Relaxed structures: Fd-3m LaPt2(110) on Fm-3m Cu(110)

2 cells of LaPt2(110) on 9 of Cu(110), with [001] along [1-1-4]; the film is strained by −2.9% and −2.9% in the plane and +3.6% along its normal. The learned potential PET-MAD placed the film on the substrate, for up to three pairs of terminations. DFT then relaxed up to 6 Å on each side of the interface, with the rest of the substrate held and the rest of the film rigid, and the same atoms of each slab alone.

The interface (90 Cu, 20 La and 40 Pt atoms), relaxed in r2SCAN+rVV10:
150
Lattice="2.5239 7.1388 0 -10.0957 3.5694 0 0 0 40.32" pbc="T T F"
Cu -3.782 1.783 7.392
Cu -1.258 1.783 7.392
Cu -8.83 5.352 7.392
Cu -6.306 5.352 7.392
Cu -3.782 5.352 7.392
Cu -1.258 5.352 7.392
Cu 1.266 5.352 7.392
Cu -6.306 8.921 7.392
Cu -3.782 8.921 7.392
Cu -10.092 3.568 8.527
Cu -7.568 3.568 8.527
Cu -5.044 3.568 8.527
Cu -2.52 3.568 8.527
Cu 0.004 3.568 8.527
Cu -7.568 7.137 8.527
Cu -5.044 7.137 8.527
Cu -2.52 7.137 8.527
Cu 0.004 7.137 8.527
Cu -3.781 1.785 9.825
Cu -1.257 1.785 9.825
Cu -8.829 5.354 9.825
Cu -6.305 5.354 9.825
Cu -3.781 5.354 9.825
Cu -1.257 5.354 9.825
Cu 1.267 5.354 9.825
Cu -6.305 8.924 9.825
Cu -3.781 8.924 9.825
Cu -10.094 3.569 11.06
Cu -7.57 3.569 11.06
Cu -5.046 3.569 11.06
Cu -2.523 3.569 11.06
Cu 0.001 3.569 11.06
Cu -7.57 7.139 11.06
Cu -5.046 7.139 11.06
Cu -2.523 7.139 11.06
Cu 0.001 7.139 11.06
Cu -3.786 1.785 12.298
Cu -1.262 1.785 12.298
Cu -8.834 5.354 12.298
Cu -6.31 5.354 12.298
Cu -3.786 5.354 12.298
Cu -1.262 5.354 12.298
Cu 1.262 5.354 12.298
Cu -6.31 8.924 12.298
Cu -3.786 8.923 12.298
Cu -7.561 3.567 13.537
Cu -0.02 3.578 13.539
Cu 2.519 7.129 13.529
Cu -5.049 3.574 13.577
Cu -2.542 3.581 13.574
Cu -7.572 7.137 13.555
Cu -5.038 7.135 13.574
Cu -2.527 7.136 13.588
Cu -0.008 7.131 13.572
Cu -3.793 1.774 14.848
Cu -1.293 1.776 14.806
Cu 1.249 5.335 14.802
Cu -8.847 5.362 14.756
Cu -6.301 5.383 14.836
Cu -1.3 5.356 14.849
Cu -6.294 8.902 14.8
Cu -3.798 5.382 14.887
Cu -3.768 8.912 14.857
Cu -7.546 3.574 15.984
Cu -0.051 3.569 16.017
Cu 2.508 7.107 15.974
Cu -5.043 3.593 16.101
Cu -2.576 3.569 16.1
Cu -0.032 7.073 16.098
Cu -7.571 7.163 16.084
Cu -5.024 7.184 16.149
Cu -2.527 7.143 16.169
Cu -8.843 5.346 17.155
Cu -1.324 1.691 17.278
Cu 1.212 5.283 17.328
Cu -6.239 5.446 17.345
Cu -6.311 8.965 17.294
Cu -3.803 1.73 17.383
Cu -1.322 5.274 17.439
Cu -3.793 8.993 17.434
Cu -3.76 5.471 17.504
Cu -0.029 0.046 18.389
Cu 0.038 3.356 18.446
Cu -7.615 3.763 18.39
Cu -2.415 3.344 18.563
Cu -4.919 3.658 18.573
Cu -0.124 6.931 18.618
Cu -5.18 7.316 18.791
Cu -2.571 7.382 18.832
Pt -7.706 6.219 19.283
Cu -7.577 8.62 19.339
Pt -6.546 2.336 20.019
Pt -3.082 5.208 20.024
Pt -1.41 1.343 20.089
La -0.489 3.861 21.135
La -5.747 5.278 21.144
La -3.857 2.495 21.202
La -8.868 4.277 21.153
Pt -1.007 6.717 21.169
Pt -6.083 8.314 21.371
Pt 1.566 5.888 21.483
Pt -3.582 7.398 21.538
Pt -1.737 0.899 22.826
Pt -6.741 2.58 22.795
Pt -2.808 5.214 22.806
Pt -7.989 7.069 22.758
Pt 0.222 2.162 24.184
Pt -4.815 3.927 24.165
Pt -7.349 4.839 24.167
La -0.091 5.252 24.183
La -5.169 6.968 24.158
La -1.992 7.988 24.159
La -7.013 9.813 24.167
Pt -2.289 3.054 24.283
Pt -1.675 0.82 25.604
Pt -6.723 2.604 25.604
Pt -2.938 5.279 25.603
Pt -7.986 7.064 25.603
La -3.897 2.572 27.032
La -0.718 3.526 27.031
La -8.945 4.356 27.032
La -5.766 5.311 27.031
Pt 1.478 5.727 27.032
Pt -1.043 6.617 27.03
Pt -3.57 7.512 27.032
Pt -6.091 8.402 27.03
Pt -2.941 5.266 28.447
Pt -7.989 7.05 28.447
Pt -1.668 0.829 28.454
Pt -6.716 2.614 28.454
La -0.132 5.171 29.837
La -5.18 6.955 29.837
La -1.951 8.057 29.836
La -6.999 9.842 29.836
Pt 0.223 2.152 29.936
Pt -2.3 3.052 29.931
Pt -4.825 3.937 29.936
Pt -7.348 4.837 29.931
Pt -1.567 1.127 31.678
Pt -6.615 2.912 31.678
Pt -3.047 4.957 31.698
Pt -8.095 6.742 31.698
Pt 1.489 5.725 32.345
Pt -1.04 6.604 32.348
Pt -3.559 7.509 32.345
Pt -6.088 8.388 32.348
La -3.961 2.377 32.966
La -0.646 3.718 32.974
La -9.009 4.161 32.966
La -5.694 5.502 32.974

The strained slab of Fd-3m LaPt2(110) alone (20 La and 40 Pt atoms), relaxed in r2SCAN+rVV10:
60
Lattice="2.5239 7.1388 0 -10.0957 3.5694 0 0 0 26.88" pbc="T T F"
La -0.561 4.003 6.67
La -5.609 5.788 6.67
Pt -2.937 5.313 7.248
Pt -7.985 7.098 7.248
Pt -1.509 1.321 7.445
Pt -6.557 3.106 7.445
La -3.831 2.785 8.375
La -8.879 4.57 8.375
Pt 1.492 5.818 8.554
Pt -1.019 6.709 8.555
Pt -3.556 7.603 8.554
Pt -6.067 8.494 8.555
Pt -2.933 5.327 9.967
Pt -7.981 7.111 9.967
Pt -1.688 0.814 10.053
Pt -6.736 2.598 10.053
La -0.177 5.091 11.018
La -5.225 6.875 11.018
La -1.998 7.971 11.345
La -7.046 9.755 11.345
Pt 0.212 2.141 11.407
Pt -2.335 3.04 11.407
Pt -4.835 3.925 11.407
Pt -7.383 4.825 11.407
Pt -1.684 0.825 12.775
Pt -6.732 2.61 12.775
Pt -2.948 5.285 12.774
Pt -7.996 7.07 12.774
La -3.907 2.577 14.204
La -0.728 3.532 14.202
La -8.955 4.362 14.204
La -5.776 5.316 14.202
Pt 1.468 5.732 14.202
Pt -1.053 6.622 14.201
Pt -3.58 7.517 14.202
Pt -6.1 8.407 14.201
Pt -1.678 0.835 15.625
Pt -6.725 2.619 15.625
Pt -2.951 5.271 15.618
Pt -7.998 7.056 15.618
La -0.142 5.176 17.008
La -5.19 6.961 17.008
La -1.961 8.063 17.007
La -7.008 9.848 17.007
Pt 0.213 2.158 17.107
Pt -2.309 3.058 17.102
Pt -4.835 3.943 17.107
Pt -7.357 4.842 17.102
Pt -1.576 1.133 18.849
Pt -6.624 2.917 18.849
Pt -3.056 4.962 18.869
Pt -8.104 6.747 18.869
Pt 1.479 5.73 19.516
Pt -1.049 6.609 19.519
Pt -3.569 7.515 19.516
Pt -6.097 8.394 19.519
La -3.97 2.382 20.137
La -0.656 3.723 20.145
La -9.018 4.167 20.137
La -5.704 5.508 20.145

The interface (90 Cu, 20 La and 40 Pt atoms), relaxed in r2SCAN+rVV10:
150
Lattice="2.5239 7.1388 0 -10.0957 3.5694 0 0 0 40.32" pbc="T T F"
Cu -3.782 1.783 7.111
Cu -1.258 1.783 7.111
Cu -8.83 5.352 7.111
Cu -6.306 5.352 7.111
Cu -3.782 5.352 7.111
Cu -1.258 5.352 7.111
Cu 1.266 5.352 7.111
Cu -6.306 8.921 7.111
Cu -3.782 8.921 7.111
Cu -10.092 3.568 8.246
Cu -7.568 3.568 8.246
Cu -5.044 3.568 8.246
Cu -2.52 3.568 8.246
Cu 0.004 3.568 8.246
Cu -7.568 7.137 8.246
Cu -5.044 7.137 8.246
Cu -2.52 7.137 8.246
Cu 0.004 7.137 8.246
Cu -3.781 1.785 9.543
Cu -1.257 1.785 9.543
Cu -8.829 5.354 9.543
Cu -6.305 5.354 9.543
Cu -3.781 5.354 9.543
Cu -1.257 5.354 9.543
Cu 1.267 5.354 9.543
Cu -6.305 8.924 9.543
Cu -3.781 8.924 9.543
Cu -10.094 3.569 10.778
Cu -7.57 3.569 10.778
Cu -5.046 3.569 10.778
Cu -2.523 3.569 10.778
Cu 0.001 3.569 10.778
Cu -7.57 7.139 10.778
Cu -5.046 7.139 10.778
Cu -2.523 7.139 10.778
Cu 0.001 7.139 10.778
Cu -3.786 1.785 12.016
Cu -1.262 1.785 12.016
Cu -8.834 5.354 12.016
Cu -6.31 5.354 12.016
Cu -3.786 5.354 12.016
Cu -1.262 5.354 12.016
Cu 1.262 5.354 12.016
Cu -6.31 8.924 12.016
Cu -3.786 8.923 12.016
Cu -7.566 3.573 13.25
Cu -5.048 3.578 13.281
Cu -2.537 3.569 13.29
Cu -0.013 3.574 13.26
Cu -7.578 7.138 13.276
Cu -5.046 7.138 13.286
Cu -2.522 7.144 13.293
Cu -0.003 7.137 13.293
Cu -7.568 10.704 13.271
Cu -1.284 1.768 14.534
Cu 1.259 5.347 14.533
Cu -8.848 5.367 14.512
Cu -1.286 5.363 14.539
Cu -6.303 8.904 14.531
Cu -3.77 8.915 14.547
Cu -3.789 1.774 14.58
Cu -6.311 5.397 14.57
Cu -3.786 5.385 14.56
Cu -7.559 3.587 15.677
Cu -0.059 3.571 15.727
Cu -5.057 3.62 15.754
Cu -2.575 3.572 15.806
Cu 0.003 7.081 15.832
Cu -7.589 7.155 15.807
Cu -5.022 7.168 15.832
Cu -7.56 10.678 15.762
Cu -2.508 7.146 15.857
Cu -1.296 1.703 17.007
Cu -8.854 5.416 16.997
Cu -6.303 8.889 17.046
Cu 1.229 5.229 17.077
Cu -1.308 5.323 17.076
Cu -3.726 8.956 17.069
Cu -3.764 1.698 17.16
Cu -3.788 5.467 17.159
Cu -6.328 5.627 17.249
Cu -7.621 3.754 17.988
Cu -4.965 3.673 18.117
Cu -0.019 3.439 18.172
Cu -7.602 10.547 18.178
Cu -2.509 3.557 18.255
Cu -0.046 6.859 18.374
Cu -4.996 7.372 18.43
Cu -2.501 7.099 18.516
Cu -7.631 7.451 18.781
Pt -1.36 1.56 19.583
Pt -6.486 2.45 19.614
Pt 1.672 5.936 20.446
La -5.589 5.383 20.497
La -8.807 4.427 20.638
Pt -6.05 8.305 20.723
La -3.828 2.499 20.759
La -0.553 4.014 20.818
Pt -0.969 6.782 20.799
Pt -3.546 7.36 20.912
Pt -7.989 7.099 22.099
Pt -1.537 0.775 22.288
Pt -6.735 2.523 22.305
Pt -2.847 5.23 22.261
La -6.97 9.775 23.534
Pt -4.78 3.905 23.598
Pt -7.301 4.843 23.561
La -5.151 6.964 23.585
Pt 0.289 2.198 23.65
Pt -2.248 3.011 23.659
La -0.025 5.289 23.703
La -1.943 7.98 23.669
Pt -7.895 7.077 25.011
Pt -1.576 0.828 25.087
Pt -6.67 2.646 25.09
Pt -2.888 5.249 25.061
La -3.828 2.567 26.462
La -0.649 3.521 26.461
La -8.876 4.352 26.462
La -5.697 5.306 26.461
Pt 1.547 5.722 26.461
Pt -0.974 6.612 26.46
Pt -3.501 7.507 26.461
Pt -6.022 8.397 26.46
Pt -1.607 0.813 27.891
Pt -6.655 2.598 27.891
Pt -2.868 5.277 27.891
Pt -7.915 7.061 27.891
Pt 0.295 2.142 29.328
Pt -2.246 3.043 29.325
Pt -4.753 3.927 29.328
Pt -7.293 4.828 29.325
La -1.925 7.952 29.275
La -6.973 9.737 29.275
La -0.098 5.09 29.402
La -5.146 6.875 29.402
Pt -1.616 0.788 30.619
Pt -6.664 2.572 30.619
Pt -2.984 4.941 31.138
Pt -8.032 6.726 31.138
Pt 1.538 5.663 31.942
Pt -1.016 6.576 31.943
Pt -3.51 7.447 31.942
Pt -6.064 8.361 31.943
La -3.881 2.448 32.401
La -8.929 4.233 32.401
La -0.548 3.85 32.784
La -5.596 5.635 32.784
Pt -1.498 1.147 33.253
Pt -6.546 2.931 33.253

The strained slab of Fd-3m LaPt2(110) alone (20 La and 40 Pt atoms), relaxed in r2SCAN+rVV10:
60
Lattice="2.5239 7.1388 0 -10.0957 3.5694 0 0 0 26.88" pbc="T T F"
Pt -1.499 1.179 6.682
Pt -6.547 2.963 6.682
La -0.559 3.84 7.1
La -5.607 5.625 7.1
La -3.89 2.447 7.647
La -8.938 4.231 7.647
Pt 1.519 5.673 7.918
Pt -1.018 6.576 7.919
Pt -3.529 7.458 7.918
Pt -6.066 8.361 7.919
Pt -2.991 4.975 8.794
Pt -8.039 6.76 8.794
Pt -1.65 0.739 9.343
Pt -6.697 2.524 9.343
La -0.11 5.091 10.495
La -5.158 6.876 10.495
Pt 0.275 2.123 10.58
Pt -2.274 3.027 10.579
Pt -4.772 3.908 10.58
Pt -7.322 4.811 10.579
La -1.945 7.932 10.643
La -6.993 9.717 10.643
Pt -2.874 5.307 11.968
Pt -7.922 7.092 11.968
Pt -1.607 0.861 12.081
Pt -6.655 2.645 12.081
La -3.838 2.583 13.424
La -0.659 3.538 13.423
La -8.886 4.368 13.424
La -5.707 5.322 13.423
Pt 1.537 5.739 13.423
Pt -0.984 6.628 13.422
Pt -3.511 7.523 13.423
Pt -6.032 8.413 13.422
Pt -1.617 0.829 14.852
Pt -6.665 2.614 14.852
Pt -2.878 5.293 14.853
Pt -7.925 7.078 14.853
La -1.935 7.968 16.237
La -6.983 9.753 16.237
Pt 0.285 2.159 16.29
Pt -2.255 3.059 16.287
Pt -4.763 3.943 16.29
Pt -7.303 4.844 16.287
La -0.108 5.107 16.364
La -5.156 6.891 16.364
Pt -1.626 0.804 17.581
Pt -6.674 2.588 17.581
Pt -2.994 4.957 18.1
Pt -8.042 6.742 18.1
Pt 1.528 5.679 18.904
Pt -1.026 6.592 18.905
Pt -3.519 7.464 18.904
Pt -6.073 8.377 18.905
La -3.891 2.464 19.363
La -8.939 4.249 19.363
La -0.558 3.866 19.745
La -5.606 5.651 19.745
Pt -1.508 1.163 20.215
Pt -6.556 2.947 20.215

The interface (90 Cu, 20 La and 40 Pt atoms), relaxed in r2SCAN+rVV10:
150
Lattice="2.5239 7.1388 0 -10.0957 3.5694 0 0 0 40.32" pbc="T T F"
Cu -3.782 1.783 6.97
Cu -1.258 1.783 6.97
Cu -8.83 5.352 6.97
Cu -6.306 5.352 6.97
Cu -3.782 5.352 6.97
Cu -1.258 5.352 6.97
Cu 1.266 5.352 6.97
Cu -6.306 8.921 6.97
Cu -3.782 8.921 6.97
Cu -10.092 3.568 8.105
Cu -7.568 3.568 8.105
Cu -5.044 3.568 8.105
Cu -2.52 3.568 8.105
Cu 0.004 3.568 8.105
Cu -7.568 7.137 8.105
Cu -5.044 7.137 8.105
Cu -2.52 7.137 8.105
Cu 0.004 7.137 8.105
Cu -3.781 1.785 9.403
Cu -1.257 1.785 9.403
Cu -8.829 5.354 9.403
Cu -6.305 5.354 9.403
Cu -3.781 5.354 9.403
Cu -1.257 5.354 9.403
Cu 1.267 5.354 9.403
Cu -6.305 8.924 9.403
Cu -3.781 8.924 9.403
Cu -10.094 3.569 10.638
Cu -7.57 3.569 10.638
Cu -5.046 3.569 10.638
Cu -2.523 3.569 10.638
Cu 0.001 3.569 10.638
Cu -7.57 7.139 10.638
Cu -5.046 7.139 10.638
Cu -2.523 7.139 10.638
Cu 0.001 7.139 10.638
Cu -3.786 1.785 11.876
Cu -1.262 1.785 11.876
Cu -8.834 5.354 11.876
Cu -6.31 5.354 11.876
Cu -3.786 5.354 11.876
Cu -1.262 5.354 11.876
Cu 1.262 5.354 11.876
Cu -6.31 8.924 11.876
Cu -3.786 8.923 11.876
Cu -7.562 3.569 13.14
Cu -2.527 3.578 13.117
Cu -0.001 3.569 13.117
Cu -7.572 7.128 13.118
Cu -2.538 7.137 13.14
Cu -0.006 7.14 13.14
Cu -7.569 10.705 13.14
Cu -5.045 3.575 13.168
Cu -5.055 7.131 13.168
Cu -3.799 1.782 14.397
Cu -1.268 1.771 14.387
Cu -8.837 5.332 14.394
Cu -6.301 5.338 14.442
Cu -3.803 5.366 14.441
Cu -1.266 5.373 14.394
Cu 1.261 5.364 14.387
Cu -6.304 8.923 14.398
Cu -3.789 8.922 14.417
Cu -2.51 3.583 15.56
Cu -0.005 3.567 15.578
Cu -7.597 7.12 15.562
Cu -7.558 3.563 15.651
Cu -2.549 7.14 15.65
Cu -0.005 7.134 15.659
Cu 2.519 7.139 15.66
Cu -5.014 3.579 15.752
Cu -5.093 7.124 15.75
Cu -1.252 1.738 16.93
Cu -3.719 1.784 16.888
Cu 1.237 5.395 16.932
Cu -6.392 8.917 16.888
Cu -3.793 8.92 16.904
Cu -8.816 5.262 16.958
Cu -1.294 5.44 16.957
Cu -6.26 5.244 17.09
Cu -3.85 5.457 17.085
Cu -2.53 3.64 17.908
Cu -0.009 3.565 17.947
Cu -7.584 7.062 17.91
Cu -7.598 3.359 18.105
Cu -2.516 7.338 18.104
Cu 0.002 0.013 18.222
Cu -0.019 7.123 18.218
Cu -4.888 3.336 18.437
Cu -5.224 7.356 18.428
Pt -3.798 8.913 19.901
La -6.797 5.036 20.214
La -3.327 5.651 20.213
La -1.56 2.715 20.278
La 1.521 4.398 20.284
Pt -1.329 7.983 20.303
Pt -6.267 9.84 20.301
Pt 1.25 7.126 20.473
Pt -4.571 3.162 21.525
Pt -5.563 7.515 21.507
Pt -9.415 4.882 21.761
Pt -0.71 5.793 21.755
La -7.223 3.157 23.044
La -2.906 7.532 23.024
Pt -0.018 3.554 23.076
Pt -2.572 4.381 23.055
Pt -5.063 5.346 23.086
Pt -7.555 6.306 23.055
La -2.259 1.356 23.198
La -7.868 9.329 23.194
Pt -4.451 3.125 24.519
Pt -5.672 7.574 24.515
Pt -9.432 4.955 24.56
Pt -0.692 5.744 24.555
La -1.605 3.086 25.926
La -6.653 4.871 25.926
La -3.474 5.826 25.924
Pt 1.249 7.132 25.924
La -8.522 7.61 25.924
Pt -1.278 8.027 25.925
Pt -3.799 8.916 25.924
Pt -6.326 9.811 25.925
Pt -4.432 3.117 27.354
Pt -9.48 4.902 27.354
Pt -0.644 5.796 27.355
Pt -5.692 7.581 27.355
Pt -0.041 3.546 28.718
Pt -2.531 4.428 28.721
Pt -5.089 5.33 28.718
Pt -7.579 6.213 28.721
La -2.229 1.33 28.79
La -7.277 3.115 28.79
La -2.951 7.325 29.152
La -7.999 9.11 29.152
Pt -4.433 3.113 30.063
Pt -9.481 4.897 30.063
Pt -0.642 5.812 30.185
Pt -5.69 7.597 30.185
Pt 1.298 7.256 31.578
Pt -1.233 8.146 31.576
Pt -3.75 9.041 31.578
Pt -6.281 9.93 31.576
La -1.521 3.292 31.794
La -6.569 5.077 31.794
Pt -4.23 3.653 32.662
Pt -9.277 5.437 32.662
Pt -0.616 5.835 32.911
Pt -5.664 7.62 32.911
La -3.239 6.45 33.388
La -8.287 8.235 33.388
